Relaxed point defects in Cu5Ga9Se16 (P-4m2)

Each is one defect in a periodic cell, named by the atoms that it adds and removes. Nearby atoms may have rearranged, and its site needn't be the most stable one. Unless it was free, the lattice is the bulk crystal's, which may come from another functional.

Cu in place of one Se atom (Cu11Ga18Se31, charge -1), loosely relaxed in r2SCAN:
60
Lattice="7.7956 7.7956 0 -7.7956 7.7956 0 0 0 11.236" pbc="T T T"
Ga 3.49 3.898 0.09
Se 0.139 2.041 1.205
Se 0.139 5.755 1.205
Se -3.843 5.942 1.281
Se 3.953 9.649 1.281
Se 0.047 9.832 1.28
Se 0.047 13.555 1.28
Se 4.023 6 1.421
Se -3.772 9.592 1.421
Ga -1.79 1.963 2.701
Ga -1.79 5.833 2.701
Ga 1.929 9.762 2.746
Ga 1.929 13.625 2.746
Ga 2.001 5.851 2.762
Ga -5.795 9.74 2.762
Ga -1.8 9.751 2.819
Ga -1.801 13.637 2.819
Se -1.943 3.898 4.17
Se 1.969 3.898 4.231
Se -5.837 7.774 4.227
Se -1.92 7.757 4.23
Se 1.959 7.817 4.227
Se 5.876 7.834 4.23
Se 1.966 11.693 4.237
Se -1.92 11.693 4.288
Cu -3.851 3.898 5.588
Cu -0.01 3.898 5.589
Cu -3.881 7.809 5.629
Cu 3.915 7.782 5.629
Cu 0.029 7.861 5.649
Cu 0.041 11.693 5.65
Cu 0.03 15.526 5.648
Cu -3.872 11.693 5.659
Se -0.054 1.944 6.945
Se -0.054 5.852 6.945
Se -3.926 5.843 6.986
Se 3.8 5.828 7.041
Se 3.87 9.749 6.985
Se -3.996 9.763 7.041
Se -0.043 9.78 7.089
Se -0.043 13.607 7.089
Ga -1.965 5.965 8.418
Ga 5.83 9.626 8.418
Ga 5.728 5.865 8.512
Ga -5.851 6.011 8.488
Ga 1.945 9.58 8.488
Ga -2.068 9.726 8.512
Ga 1.805 2.288 8.56
Ga 1.805 5.507 8.56
Se -1.807 3.898 9.834
Se 2.007 7.636 9.896
Se -5.788 7.956 9.896
Se 1.878 11.693 9.91
Se -2.063 7.793 9.959
Se 5.733 7.798 9.959
Se -2.069 11.693 9.973
Cu 1.337 3.898 10.414
Ga -3.858 3.898 11.2
Cu 0.026 7.832 11.188
Cu 0.025 15.554 11.188

Cu in place of one Se atom (Cu11Ga18Se31, charge -3), loosely relaxed in r2SCAN:
60
Lattice="7.7956 7.7956 0 -7.7956 7.7956 0 0 0 11.236" pbc="T T T"
Se 0.161 2.045 1.172
Se 0.153 5.761 1.185
Se -3.839 5.939 1.295
Se 3.957 9.653 1.294
Se 0.015 9.811 1.313
Se 0.012 13.581 1.314
Se 4.032 6.03 1.397
Se -3.759 9.563 1.397
Ga -1.756 1.96 2.704
Ga -1.763 5.836 2.711
Ga 2.016 5.844 2.737
Ga -5.777 9.75 2.733
Ga 1.924 9.751 2.74
Ga 1.922 13.639 2.74
Ga -1.843 9.747 2.836
Ga -1.847 13.64 2.838
Se -1.899 3.897 4.189
Se 1.979 3.898 4.223
Se -5.843 7.789 4.213
Se -1.95 7.757 4.238
Se 1.952 7.806 4.216
Se 5.844 7.835 4.236
Se 1.962 11.695 4.221
Se -1.978 11.693 4.306
Cu -3.842 3.898 5.546
Cu 0.029 3.899 5.618
Cu 0.017 7.835 5.634
Cu 0.017 11.693 5.597
Cu 0.016 15.55 5.629
Cu 3.89 3.896 5.728
Cu 3.897 7.739 5.652
Cu -3.901 7.854 5.652
Se -3.928 5.828 6.948
Se 3.865 9.764 6.949
Se -0.014 1.923 6.953
Se -0.009 5.871 6.959
Se -0.049 9.785 7.037
Se -0.047 13.603 7.035
Se 3.762 5.849 7.092
Se -4.039 9.742 7.095
Ga -5.858 5.9 8.445
Ga -1.943 5.968 8.357
Ga 5.85 9.625 8.356
Ga 1.936 9.687 8.447
Ga 5.726 5.858 8.469
Ga -2.073 9.735 8.47
Ga 1.738 2.122 8.871
Ga 1.754 5.657 8.873
Se -1.855 3.899 9.802
Se -5.692 7.671 9.931
Se -2.023 7.794 9.918
Se 5.773 7.799 9.917
Se 2.104 7.913 9.929
Se -2.025 11.695 9.949
Se 1.842 11.692 9.923
Cu 1.321 3.886 10.397
Cu -7.731 7.768 11.146
Cu 0.066 7.827 11.146
Ga -3.869 3.898 11.185
Ga 3.473 3.899 11.23

Cu in place of one Se atom (Cu11Ga18Se31, charge -2, atomic moments summing to 0.7 μB), loosely relaxed in r2SCAN:
60
Lattice="7.7956 7.7956 0 -7.7956 7.7956 0 0 0 11.236" pbc="T T T"
Ga 3.462 3.898 0.058
Se 0.145 2.042 1.191
Se 0.145 5.754 1.191
Se -3.837 5.924 1.29
Se 3.959 9.667 1.29
Se 0.033 9.824 1.295
Se 0.033 13.563 1.295
Se 4.029 6.013 1.413
Se -3.767 9.579 1.413
Ga -1.771 1.959 2.707
Ga -1.772 5.837 2.707
Ga 2.006 5.85 2.748
Ga -5.789 9.741 2.748
Ga 1.925 9.756 2.744
Ga 1.926 13.63 2.744
Ga -1.817 9.75 2.828
Ga -1.817 13.637 2.828
Se -1.918 3.898 4.177
Se 1.976 3.898 4.221
Se -5.842 7.779 4.221
Se -1.934 7.76 4.237
Se 1.954 7.812 4.221
Se 5.862 7.831 4.237
Se 1.966 11.693 4.227
Se -1.958 11.693 4.298
Cu -3.844 3.898 5.568
Cu 0.012 3.898 5.603
Cu -3.891 7.832 5.639
Cu 3.905 7.759 5.639
Cu 0.025 7.854 5.644
Cu 0.027 11.693 5.621
Cu 0.025 15.533 5.644
Cu -3.895 11.693 5.699
Se -0.023 1.934 6.951
Se -3.929 5.835 6.963
Se -0.023 5.862 6.952
Se 3.867 9.756 6.963
Se 3.777 5.84 7.069
Se -4.019 9.75 7.07
Se -0.046 9.789 7.068
Se -0.046 13.598 7.067
Ga -1.953 5.966 8.377
Ga 5.843 9.625 8.376
Ga 5.725 5.864 8.493
Ga -5.853 5.953 8.47
Ga 1.943 9.638 8.47
Ga -2.071 9.728 8.493
Ga 1.788 2.203 8.713
Ga 1.789 5.592 8.714
Se -1.809 3.898 9.808
Se -5.749 7.803 9.918
Se -2.045 7.786 9.935
Se 2.047 7.788 9.918
Se 5.751 7.805 9.935
Se 1.862 11.693 9.913
Se -2.068 11.694 9.959
Cu 1.323 3.897 10.387
Ga -3.852 3.898 11.177
Cu -7.762 7.762 11.174
Cu 0.033 7.829 11.174

Cu in place of one Ga atom (Cu11Ga17Se32, charge -2), relaxed in r2SCAN:
60
Lattice="7.7956 7.7956 0 -7.7956 7.7956 0 0 0 11.236" pbc="T T T"
Se 0.046 2.019 1.288
Se 0.046 5.773 1.289
Se -3.88 5.937 1.324
Se 3.923 5.922 1.314
Se -3.872 9.661 1.316
Se 3.917 9.652 1.324
Se 0.001 9.815 1.299
Se 0.001 13.568 1.299
Ga 1.985 5.842 2.738
Ga -5.811 9.748 2.738
Ga -1.936 9.754 2.745
Ga -1.938 13.631 2.744
Ga -1.829 1.947 2.761
Ga -1.83 5.846 2.76
Ga 1.88 9.748 2.766
Ga 1.88 13.637 2.766
Se -1.958 3.897 4.226
Se 1.945 3.897 4.229
Se -5.827 7.783 4.23
Se -1.955 7.785 4.228
Se 1.969 7.806 4.229
Se 5.84 7.803 4.229
Se -1.953 11.692 4.242
Se 1.944 11.692 4.24
Cu -3.887 3.896 5.602
Cu 0.004 3.896 5.599
Cu -7.772 7.8 5.608
Cu -3.879 7.785 5.638
Cu 0.024 7.788 5.607
Cu 3.917 7.802 5.639
Cu -3.895 11.69 5.606
Cu 0 11.691 5.62
Se -0.007 1.956 7.003
Se -3.904 5.826 7.006
Se -0.007 5.835 7.003
Se 3.891 5.841 6.991
Se -3.905 9.746 6.992
Se -0.003 9.743 7.007
Se 3.891 9.762 7.006
Se -0.003 13.64 7.008
Ga 1.956 1.966 8.494
Ga 1.957 5.827 8.493
Ga 5.828 5.837 8.492
Ga -5.854 5.928 8.471
Ga -1.95 5.946 8.465
Ga 5.845 9.644 8.465
Ga -1.968 9.749 8.49
Ga 1.941 9.66 8.472
Se -1.867 3.897 9.894
Se 1.836 3.896 9.936
Se -5.791 7.815 9.924
Se -2.08 7.816 9.947
Se 2.006 7.773 9.924
Se 5.716 7.773 9.945
Se -1.872 11.69 9.903
Se 1.818 11.692 9.94
Cu -0.019 7.795 11.209
Cu 7.776 7.792 11.209
Cu -3.889 11.685 11.225
Ga 3.895 11.692 11.228

Ga in place of one Se atom (Cu10Ga19Se31, charge -1), relaxed in r2SCAN:
60
Lattice="7.7956 7.7956 0 -7.7956 7.7956 0 0 0 11.236" pbc="T T T"
Ga 3.757 3.895 0.12
Se 0.08 2.007 1.251
Se 0.08 5.782 1.253
Se -3.856 5.92 1.309
Se 3.94 9.666 1.309
Se 0.005 9.837 1.296
Se 0.006 13.544 1.297
Se 3.967 5.964 1.414
Se -3.829 9.622 1.416
Ga -1.811 1.958 2.74
Ga -1.811 5.83 2.74
Ga 1.899 9.758 2.749
Ga 1.901 13.622 2.749
Ga 1.925 1.947 2.793
Ga 1.926 5.843 2.793
Ga -1.835 9.754 2.824
Ga -1.836 13.625 2.823
Se -1.922 3.894 4.214
Se -5.839 7.768 4.226
Se -1.964 7.767 4.216
Se 1.956 7.818 4.227
Se 5.831 7.817 4.216
Se 1.953 11.69 4.233
Se 1.933 3.895 4.263
Se -1.979 11.69 4.294
Cu -3.861 3.894 5.567
Cu -3.89 7.794 5.632
Cu 3.904 7.786 5.634
Cu 0.004 7.857 5.592
Cu 0.008 11.689 5.598
Cu 0.004 15.523 5.591
Cu 0 3.895 5.662
Cu 3.883 3.893 5.672
Se -0.065 1.89 6.958
Se -3.94 5.819 6.97
Se -0.068 5.9 6.96
Se 3.817 5.859 7.021
Se -3.979 9.72 7.02
Se -0.055 9.779 7.032
Se 3.859 9.764 6.969
Se -0.059 13.6 7.03
Ga -1.995 5.95 8.418
Ga 5.805 9.633 8.417
Ga 1.922 9.713 8.445
Ga 1.917 13.664 8.445
Ga 5.752 5.895 8.481
Ga -2.043 9.694 8.481
Ga 1.81 1.85 8.557
Ga 1.808 5.942 8.557
Se -1.827 3.893 9.836
Ga 1.987 3.896 9.769
Se -5.786 7.69 9.925
Se 2.009 7.894 9.928
Se -1.94 11.692 9.933
Se 1.836 11.689 9.943
Se -2.082 7.79 9.953
Se 5.715 7.797 9.957
Ga -3.858 3.896 11.187
Cu -0.013 7.825 11.196
Cu -0.011 15.554 11.195

Ga in place of one Se atom (Cu10Ga19Se31, charge -3), relaxed in r2SCAN:
60
Lattice="7.7956 7.7956 0 -7.7956 7.7956 0 0 0 11.236" pbc="T T T"
Se 0.091 2.063 1.222
Se 0.092 5.731 1.221
Se -3.843 5.913 1.307
Se 3.952 9.679 1.306
Se 0.017 9.806 1.313
Se 0.017 13.581 1.314
Se 4.012 5.96 1.364
Se -3.784 9.631 1.364
Ga 1.99 5.834 2.721
Ga 1.933 9.747 2.735
Ga -5.806 9.758 2.721
Ga 1.933 13.639 2.736
Ga -1.784 1.922 2.751
Ga -1.783 5.874 2.751
Ga -1.851 9.764 2.826
Ga -1.85 13.625 2.826
Se -1.901 3.898 4.188
Se 1.974 3.898 4.22
Se -5.826 7.798 4.199
Se 1.97 7.794 4.2
Se 1.968 11.693 4.214
Se -1.982 7.821 4.267
Se 5.815 7.773 4.267
Se -1.978 11.694 4.293
Cu -3.837 3.899 5.544
Cu 0.022 3.898 5.618
Cu -7.772 7.776 5.581
Cu 0.023 7.817 5.581
Cu 0.021 11.694 5.587
Cu 3.883 3.898 5.699
Cu -3.903 7.818 5.664
Cu 3.894 7.773 5.664
Se 0.013 1.925 6.959
Se -3.913 5.815 6.975
Se 0.013 5.872 6.96
Se 3.827 5.854 7.048
Se -3.969 9.736 7.049
Se -0.018 9.76 6.986
Se 3.884 9.777 6.974
Se -0.017 13.627 6.985
Ga -5.869 5.896 8.446
Ga -1.919 5.942 8.385
Ga 5.797 5.878 8.437
Ga 5.877 9.646 8.385
Ga -1.999 9.715 8.438
Ga 1.927 9.696 8.445
Ga 1.871 2.079 8.721
Ga 1.872 5.718 8.721
Se -1.825 3.896 9.86
Se -5.726 7.709 9.911
Se -2.014 7.798 9.911
Se 5.781 7.792 9.914
Se 2.069 7.883 9.911
Se -1.855 11.695 9.896
Se 1.715 11.693 9.896
Ga 1.321 3.899 10.285
Ga 3.629 3.898 11.09
Ga 3.865 11.694 11.137
Cu -7.746 7.795 11.184
Cu 0.049 7.795 11.184

Ga in place of one Se atom (Cu10Ga19Se31, charge +2, atomic moments summing to 0.8 μB), relaxed in r2SCAN:
60
Lattice="7.7956 7.7956 0 -7.7956 7.7956 0 0 0 11.236" pbc="T T T"
Ga 3.879 3.898 0.01
Se 0.089 1.961 1.271
Se 0.088 5.835 1.271
Se -3.861 5.929 1.291
Se 3.888 5.949 1.325
Se -3.907 9.643 1.325
Se 3.935 9.662 1.292
Se 0.016 9.854 1.254
Se 0.017 13.533 1.254
Ga -1.821 1.91 2.699
Ga -1.822 5.885 2.699
Ga -1.877 9.733 2.719
Ga 1.911 9.821 2.716
Ga 1.911 13.566 2.716
Ga -1.876 13.655 2.719
Ga 1.898 5.951 2.876
Ga -5.898 9.64 2.876
Se -1.813 3.898 4.142
Se -5.829 7.644 4.226
Se -1.95 7.797 4.197
Se 5.846 7.794 4.197
Se 1.967 7.947 4.226
Se -2.015 11.694 4.189
Se 1.98 11.694 4.248
Ga 1.966 3.898 4.271
Cu -3.772 3.898 5.523
Cu -3.885 7.744 5.591
Cu 3.911 7.847 5.591
Cu 0.024 7.861 5.579
Cu -0.019 11.693 5.57
Cu 0.024 15.526 5.58
Cu -3.779 11.694 5.736
Cu -0.142 3.898 5.782
Se 0.048 1.892 6.989
Se -3.858 5.809 6.959
Se 0.049 5.904 6.989
Se 3.887 5.894 6.953
Se -3.909 9.697 6.953
Se 0.006 9.78 7.007
Se 3.938 9.782 6.959
Se 0.006 13.607 7.006
Ga -5.8 5.895 8.438
Ga -1.943 5.911 8.444
Ga 1.996 9.698 8.438
Ga 5.852 9.68 8.444
Ga 1.983 5.919 8.485
Ga 5.857 5.916 8.459
Ga -5.813 9.672 8.484
Ga -1.939 9.676 8.458
Se -1.793 3.898 9.88
Se 1.818 3.897 9.913
Se -5.744 7.773 9.921
Se -2.063 7.784 9.935
Se 2.051 7.819 9.92
Se 5.733 7.807 9.935
Se -1.879 11.693 9.889
Se 1.854 11.694 9.915
Ga -3.852 3.898 11.184
Cu 0.002 7.833 11.166
Cu 0.002 15.554 11.166

Ga in place of one Cu atom (Cu9Ga19Se32, charge +2), loosely relaxed in r2SCAN:
60
Lattice="7.7956 7.7956 0 -7.7956 7.7956 0 0 0 11.236" pbc="T T T"
Ga 3.898 11.691 0.003
Se 0.012 2.046 1.29
Se 0.02 5.76 1.27
Se -3.867 5.955 1.305
Se 3.893 5.951 1.318
Se -3.866 9.641 1.306
Se 3.894 9.637 1.319
Se 0.02 9.833 1.269
Se 0.012 13.545 1.291
Ga -1.942 1.961 2.797
Ga -5.82 5.832 2.789
Ga -1.84 5.847 2.765
Ga 1.872 5.843 2.775
Ga -1.838 9.745 2.766
Ga 1.872 9.749 2.774
Ga -5.821 9.758 2.79
Ga -1.942 13.633 2.798
Se -1.95 3.898 4.239
Se 1.931 3.892 4.243
Se -5.832 7.795 4.217
Se -1.957 7.796 4.222
Se 1.969 7.796 4.228
Se 5.835 7.798 4.229
Se -1.951 11.695 4.237
Se 1.932 11.699 4.243
Cu -3.891 3.907 5.599
Cu -0.002 3.891 5.625
Cu -7.769 7.796 5.607
Cu -3.879 7.795 5.619
Cu 0.024 7.796 5.611
Cu 3.911 7.796 5.637
Cu -3.891 11.685 5.599
Cu -0.003 11.701 5.623
Se -0.006 1.946 7.019
Se -3.898 5.846 6.99
Se -0.001 5.836 7.007
Se 3.888 5.834 6.989
Se -3.898 9.746 6.989
Se -0.003 9.756 7.007
Se 3.887 9.758 6.989
Se -0.007 13.646 7.019
Ga 1.964 1.969 8.438
Ga 5.819 5.845 8.436
Ga 5.819 9.746 8.435
Ga 1.963 13.625 8.437
Ga -1.95 5.944 8.461
Ga 1.948 5.931 8.467
Ga -1.951 9.647 8.461
Ga 1.947 9.661 8.466
Se -1.861 3.913 9.907
Se 1.818 3.913 9.948
Se -5.755 7.797 9.931
Se -1.857 11.678 9.907
Se 1.822 11.68 9.947
Se -2.09 7.796 9.971
Se 2.03 7.796 9.952
Se 5.699 7.796 9.965
Ga 3.898 3.901 11.234
Cu -0.012 7.796 11.207
Ga 7.786 7.796 11.22
